Relaxed surfaces of LaIrNiAs2 (P4/nmm)

Miller indices refer to the conventional cell with roughly a = 4.2 Å, c = 9.8 Å. A slab's termination, or an adsorbate's site, needn't be the most stable one. Unless it was free, the lattice is the bulk crystal's, which may come from another functional.

A (112) slab (20 As, 10 Ir, 10 La and 10 Ni atoms), relaxed in r2SCAN:
50
Lattice="5.9714 0 0 0 11.5236 0 0 0 27.2486" pbc="T T F"
As 0 10.413 7.934
As 1.544 2.813 8.149
As 4.427 2.813 8.149
Ni 0 4.525 8.229
La 2.986 11.474 8.449
La 2.986 5.745 8.526
Ir 1.383 8.612 8.849
Ir 4.588 8.612 8.849
Ni 0 1.143 9.04
As 0 6.582 9.154
Ni 2.986 2.898 10.138
As 2.986 8.899 10.603
As 1.506 1.193 10.892
As 4.465 1.193 10.892
La 0 3.956 10.96
Ir 1.498 6.884 11.195
Ir 4.474 6.884 11.195
La 0 9.925 11.18
As 2.986 4.902 11.564
Ni 2.986 11 11.728
Ni 0 1.304 12.791
As 0 7.335 13.175
La 2.986 2.364 13.497
Ir 1.514 5.335 13.624
Ir 4.458 5.335 13.624
As 1.505 11.097 13.624
As 4.467 11.097 13.624
La 2.986 8.305 13.751
As 0 3.335 14.074
Ni 0 9.365 14.457
Ni 2.986 11.194 15.521
As 2.986 5.768 15.684
La 0 0.745 16.068
Ir 1.498 3.786 16.053
Ir 4.474 3.786 16.053
La 0 6.714 16.288
As 1.506 9.477 16.357
As 4.465 9.477 16.357
As 2.986 1.771 16.646
Ni 2.986 7.772 17.11
As 0 4.088 18.094
Ni 0 9.526 18.209
Ir 1.383 2.058 18.4
Ir 4.588 2.058 18.4
La 2.986 4.925 18.723
La 2.986 10.72 18.8
Ni 0 6.145 19.019
As 1.544 7.857 19.1
As 4.427 7.857 19.1
As 0 0.257 19.315

A (100) slab (12 As, 6 Ir, 6 La and 6 Ni atoms), relaxed in r2SCAN:
30
Lattice="4.2224 0 0 0 9.8557 0 0 0 26.1961" pbc="T T F"
As 1.056 4.773 7.461
As 3.167 8.789 7.671
La 3.167 2.39 7.79
Ni 3.167 5.733 7.758
Ir 1.056 9.815 8.159
La 1.056 7.248 9.729
Ni 1.056 3.815 9.792
As 3.167 4.868 9.847
Ir 3.167 0.055 10.049
As 1.056 1.451 10.052
As 1.056 4.925 11.961
Ni 3.167 6.033 12.013
As 3.167 8.423 12.009
Ir 1.056 0.006 12.093
La 3.167 2.591 12.106
La 1.056 7.264 14.09
Ir 3.167 9.85 14.103
As 1.056 1.433 14.187
Ni 1.056 3.823 14.183
As 3.167 4.93 14.235
As 3.167 8.405 16.144
Ir 1.056 9.801 16.147
As 1.056 4.988 16.349
Ni 3.167 6.04 16.404
La 3.167 2.607 16.467
Ir 3.167 0.041 18.037
Ni 1.056 4.123 18.438
La 1.056 7.466 18.406
As 1.056 1.067 18.525
As 3.167 5.082 18.735

A (101) slab (12 As, 6 Ir, 6 La and 6 Ni atoms), relaxed in r2SCAN:
30
Lattice="4.2224 0 0 0 10.7221 0 0 0 26.4694" pbc="T T F"
As 1.056 8.046 7.881
Ni 3.167 2.728 8.023
As 1.056 3.529 8.01
Ir 3.167 8.699 8.732
La 1.056 0.337 9.196
La 3.167 5.652 9.186
As 3.167 2.497 10.241
Ir 1.056 7.879 10.487
Ni 1.056 3.528 10.565
As 3.167 9.154 11.062
As 1.056 5.704 11.644
Ni 3.167 0.642 11.822
As 1.056 1.649 12.183
Ir 3.167 6.975 12.313
La 3.167 3.781 13.096
La 1.056 9.349 13.373
Ir 1.056 6.156 14.157
As 3.167 0.759 14.286
Ni 1.056 1.766 14.647
As 3.167 7.426 14.825
As 1.056 3.977 15.408
Ni 3.167 9.602 15.904
Ir 3.167 5.251 15.983
As 1.056 10.633 16.228
La 3.167 2.071 17.274
La 1.056 7.479 17.283
Ir 1.056 4.431 17.738
Ni 1.056 10.402 18.446
As 3.167 9.601 18.46
As 3.167 5.084 18.588

A (111) slab (16 As, 8 Ir, 8 La and 8 Ni atoms), relaxed in r2SCAN:
40
Lattice="5.9714 0 0 2.9857 10.298 0 0 0 27.0699" pbc="T T F"
As 4.43 3.818 7.951
As 0.007 0.01 8.205
La 2.957 1.107 8.482
Ni 5.892 2.264 8.868
Ir 4.373 8.76 9.503
Ir 7.572 8.781 9.505
Ni 3.036 4.634 9.621
La 5.974 5.902 9.752
As 2.981 6.848 10.291
As 1.481 3.077 10.408
As 4.479 3.033 10.557
As 5.966 9.498 11.136
La 5.979 0.34 11.477
Ni 2.941 1.572 11.674
Ir 4.471 7.676 12.172
Ir 7.475 7.693 12.175
Ni 6.018 3.612 12.284
La 2.978 4.806 12.756
As 5.976 5.892 13.051
As 1.51 2.114 13.55
As 4.462 2.124 13.52
As 2.981 8.645 14.018
La 5.979 9.731 14.313
Ni 5.925 0.627 14.786
Ir 7.454 6.844 14.894
Ir 4.486 6.861 14.898
Ni 3.031 2.667 15.396
La 5.964 3.899 15.593
As 2.991 5.039 15.934
As 1.492 1.206 16.513
As 4.49 1.161 16.662
As 5.976 7.689 16.779
La 2.984 8.635 17.317
Ni 5.921 9.902 17.449
Ir 4.584 5.776 17.566
Ir 7.356 5.756 17.565
Ni 6.051 1.975 18.201
La 3.014 3.131 18.588
As 5.965 4.229 18.864
As 1.541 0.421 19.119
